Relaxed structures: C2/m Hf2Te(001) on I41md NbAs(001)

4 cells of Hf2Te(001) on 10 of NbAs(001), with [010] along [2-10]; the film is strained by +3.4% and +1.9% in the plane and −1.8% along its normal. The learned potential PET-MAD placed the film on the substrate, for up to three pairs of terminations. DFT then relaxed up to 6 Å on each side of the interface, with the rest of the substrate held and the rest of the film rigid, and the same atoms of each slab alone.

The interface (40 As, 64 Hf, 40 Nb and 32 Te atoms), relaxed in r2SCAN+rVV10:
176
Lattice="3.4535 6.9071 0 -13.8142 6.9071 0 0 0 43.2" pbc="T T F"
As -1.729 1.72 7.094
As -8.636 5.173 7.094
As -5.183 5.173 7.094
As -1.729 5.174 7.094
As 1.724 5.174 7.094
As -12.09 8.627 7.094
As -8.636 8.627 7.094
As -5.183 8.627 7.094
As -1.729 8.627 7.094
As -8.636 12.081 7.094
Nb -3.453 3.447 8.018
Nb 0 3.447 8.018
Nb -10.36 6.901 8.018
Nb -6.907 6.901 8.018
Nb -3.453 6.901 8.018
Nb 0 6.901 8.018
Nb -10.36 10.354 8.018
Nb -6.907 10.354 8.018
Nb -3.453 10.354 8.018
Nb -10.36 13.808 8.018
As 0.001 1.72 10.017
As -6.906 5.173 10.017
As -3.453 5.173 10.017
As 0.001 5.173 10.017
As -10.36 8.627 10.017
As -6.906 8.627 10.017
As -3.453 8.627 10.017
As 0.001 8.627 10.017
As -10.36 12.081 10.017
As -6.906 12.081 10.017
Nb -5.179 3.448 10.99
Nb -1.725 3.448 10.99
Nb -12.086 6.902 10.99
Nb -8.633 6.902 10.99
Nb -5.179 6.902 10.99
Nb -1.725 6.902 10.99
Nb 1.728 6.902 10.99
Nb -12.086 10.355 10.99
Nb -8.633 10.355 10.99
Nb -5.179 10.355 10.99
As -6.909 3.454 12.938
As -3.456 3.458 12.947
As -6.911 6.905 12.946
As -3.445 6.904 12.936
As -10.359 10.354 12.947
As 0.003 0.007 12.951
As 0.009 3.466 12.954
As -10.371 6.899 12.951
As 0.007 6.919 12.953
As -6.926 10.347 12.95
Nb -1.722 1.76 13.917
Nb -8.644 5.179 13.898
Nb -5.18 5.173 13.91
Nb -1.724 5.194 13.912
Nb 1.74 5.185 13.917
Nb -12.081 8.631 13.92
Nb -8.65 8.613 13.94
Nb -5.166 8.612 13.893
Nb -1.741 8.656 13.921
Nb -8.647 12.078 13.935
As -5.249 10.34 15.807
As -5.203 3.492 15.927
As -1.738 3.537 15.903
As -8.7 6.822 15.913
As -12.08 6.918 15.93
As -5.147 6.863 15.863
As -1.728 6.928 15.883
As 1.764 6.973 15.868
As -12.018 10.339 15.896
As -8.733 10.322 15.924
Nb -3.479 1.781 16.738
Nb -0.018 1.805 16.66
Nb 0.059 5.252 16.699
Nb -6.922 8.555 16.68
Nb -3.49 8.649 16.708
Nb -6.951 5.16 16.804
Nb -6.972 11.992 16.796
Nb -3.426 5.196 16.905
Nb -10.315 8.563 16.855
Nb -10.392 12.13 16.858
Hf -1.237 3.9 18.845
Hf -8.94 6.228 18.927
Te -6.113 6.817 19.029
Te -4.349 10.264 19.034
Te 1.625 4.796 19.06
Hf 0.773 7.583 19.117
Hf -7.274 9.507 19.189
Te 0.126 1.403 19.3
Te -3.999 3.346 19.435
Te -8.266 12.184 19.446
Te -2.146 6.769 19.457
Te -10.071 8.769 19.684
Hf -6.3 4.638 21.129
Hf -4.52 8.086 21.11
Hf 1.453 2.918 21.247
Hf -10.648 13.172 21.177
Hf -1.743 2.34 21.509
Hf 0.05 5.722 21.518
Hf -7.688 7.493 21.511
Hf -5.933 10.957 21.519
Hf -3.033 5.136 21.812
Hf -1.319 8.578 21.83
Hf -10.79 6.874 21.851
Hf -9.004 10.402 21.867
Hf -5.448 6.323 23.422
Hf -13.218 8.05 23.422
Hf -3.721 9.777 23.422
Hf -11.492 11.504 23.422
Hf -0.752 4.01 23.772
Hf -8.522 5.736 23.772
Hf 0.975 7.463 23.772
Hf -6.795 9.19 23.772
Hf -3.837 3.441 24.195
Hf -2.11 6.894 24.195
Hf -9.881 8.621 24.195
Hf -8.154 12.074 24.195
Te -6.265 4.598 25.647
Te -4.538 8.052 25.647
Te -12.309 9.779 25.647
Te -10.582 13.232 25.647
Hf -1.265 2.101 26.272
Te -2.356 4.811 26.285
Hf 0.462 5.554 26.272
Te -10.126 6.538 26.285
Hf -7.309 7.281 26.272
Te -0.629 8.265 26.285
Te -8.4 9.991 26.285
Hf -5.582 10.735 26.272
Te -0.147 1.574 28.872
Hf -1.235 4.284 28.885
Te 1.58 5.028 28.872
Hf -9.006 6.01 28.885
Te -6.191 6.755 28.872
Hf 0.491 7.737 28.885
Hf -7.279 9.464 28.885
Te -4.464 10.208 28.872
Te -4.006 3.509 29.507
Te -2.279 6.963 29.507
Te -10.05 8.69 29.507
Te -8.323 12.143 29.507
Hf 1.349 2.939 30.957
Hf -6.422 4.665 30.957
Hf 3.075 6.392 30.957
Hf -4.695 8.119 30.957
Hf -1.742 2.385 31.385
Hf -0.015 5.839 31.385
Hf -7.785 7.565 31.385
Hf -6.059 11.019 31.385
Hf -3.091 5.242 31.731
Hf -10.861 6.968 31.731
Hf -1.364 8.695 31.731
Hf -9.135 10.422 31.731
Hf -5.389 6.346 33.29
Hf -13.16 8.073 33.29
Hf -3.662 9.8 33.29
Hf -11.433 11.526 33.29
Hf -0.687 4.009 33.59
Hf -8.458 5.736 33.59
Hf 1.039 7.463 33.59
Hf -6.731 9.189 33.59
Hf -3.8 3.414 34.065
Hf -2.073 6.868 34.065
Hf -9.844 8.595 34.065
Hf -8.117 12.048 34.065
Te -6.186 4.588 35.581
Te -4.459 8.041 35.581
Te -12.229 9.768 35.581
Te -10.503 13.222 35.581
Hf -1.219 2.111 35.807
Hf 0.508 5.565 35.807
Hf -7.262 7.292 35.807
Hf -5.535 10.745 35.807
Te -2.223 4.777 36.219
Te -9.994 6.503 36.219
Te -0.497 8.23 36.219
Te -8.267 9.957 36.219

The strained slab of C2/m Hf2Te(001) alone (64 Hf and 32 Te atoms), relaxed in r2SCAN+rVV10:
96
Lattice="3.4535 6.9071 0 -13.8142 6.9071 0 0 0 30.72" pbc="T T F"
Te -0.159 1.575 6.736
Te 1.567 5.029 6.735
Te -6.203 6.756 6.735
Te -4.476 10.209 6.736
Hf -1.187 4.25 7.101
Hf -8.957 5.978 7.102
Hf 0.541 7.706 7.102
Hf -7.23 9.432 7.101
Te -3.983 3.497 7.382
Te -2.255 6.95 7.382
Te -10.026 8.677 7.382
Te -8.3 12.131 7.382
Hf 1.388 2.949 8.894
Hf -6.383 4.675 8.894
Hf 3.114 6.402 8.894
Hf -4.656 8.128 8.894
Hf -1.728 2.365 9.323
Hf 0 5.818 9.323
Hf -7.77 7.545 9.323
Hf -6.045 10.998 9.323
Hf -3.039 5.191 9.637
Hf -10.809 6.917 9.637
Hf -1.312 8.644 9.637
Hf -9.082 10.371 9.637
Hf -5.369 6.307 11.206
Hf -13.14 8.034 11.206
Hf -3.643 9.76 11.206
Hf -11.413 11.487 11.206
Hf -0.673 3.993 11.556
Hf -8.444 5.72 11.556
Hf 1.054 7.447 11.556
Hf -6.717 9.173 11.556
Hf -3.758 3.424 11.979
Hf -2.032 6.878 11.979
Hf -9.802 8.604 11.979
Hf -8.075 12.058 11.979
Te -6.187 4.582 13.431
Te -4.46 8.036 13.431
Te -12.23 9.762 13.431
Te -10.504 13.216 13.431
Hf -1.187 2.084 14.055
Te -2.277 4.795 14.069
Hf 0.54 5.538 14.055
Te -10.048 6.521 14.069
Hf -7.23 7.265 14.055
Te -0.551 8.248 14.069
Te -8.321 9.975 14.069
Hf -5.504 10.718 14.055
Te -0.068 1.558 16.655
Hf -1.157 4.267 16.669
Te 1.658 5.011 16.655
Hf -8.927 5.994 16.669
Te -6.112 6.738 16.655
Hf 0.57 7.721 16.669
Hf -7.201 9.447 16.669
Te -4.385 10.191 16.655
Te -3.928 3.493 17.291
Te -2.201 6.946 17.291
Te -9.971 8.673 17.291
Te -8.244 12.127 17.291
Hf 1.427 2.922 18.741
Hf -6.343 4.649 18.741
Hf 3.154 6.376 18.741
Hf -4.616 8.102 18.741
Hf -1.663 2.369 19.169
Hf 0.064 5.822 19.169
Hf -7.707 7.549 19.169
Hf -5.98 11.002 19.169
Hf -3.012 5.225 19.515
Hf -10.783 6.952 19.515
Hf -1.286 8.679 19.515
Hf -9.056 10.405 19.515
Hf -5.311 6.33 21.073
Hf -13.081 8.056 21.073
Hf -3.584 9.783 21.073
Hf -11.354 11.51 21.073
Hf -0.609 3.993 21.374
Hf -8.379 5.719 21.374
Hf 1.118 7.446 21.374
Hf -6.653 9.173 21.374
Hf -3.722 3.398 21.849
Hf -1.995 6.852 21.849
Hf -9.765 8.578 21.849
Hf -8.039 12.032 21.849
Te -6.107 4.571 23.364
Te -4.38 8.025 23.364
Te -12.151 9.752 23.364
Te -10.424 13.205 23.364
Hf -1.14 2.095 23.591
Hf 0.587 5.549 23.591
Hf -7.184 7.275 23.591
Hf -5.457 10.729 23.591
Te -2.145 4.76 24.003
Te -9.915 6.487 24.003
Te -0.418 8.214 24.003
Te -8.189 9.94 24.003
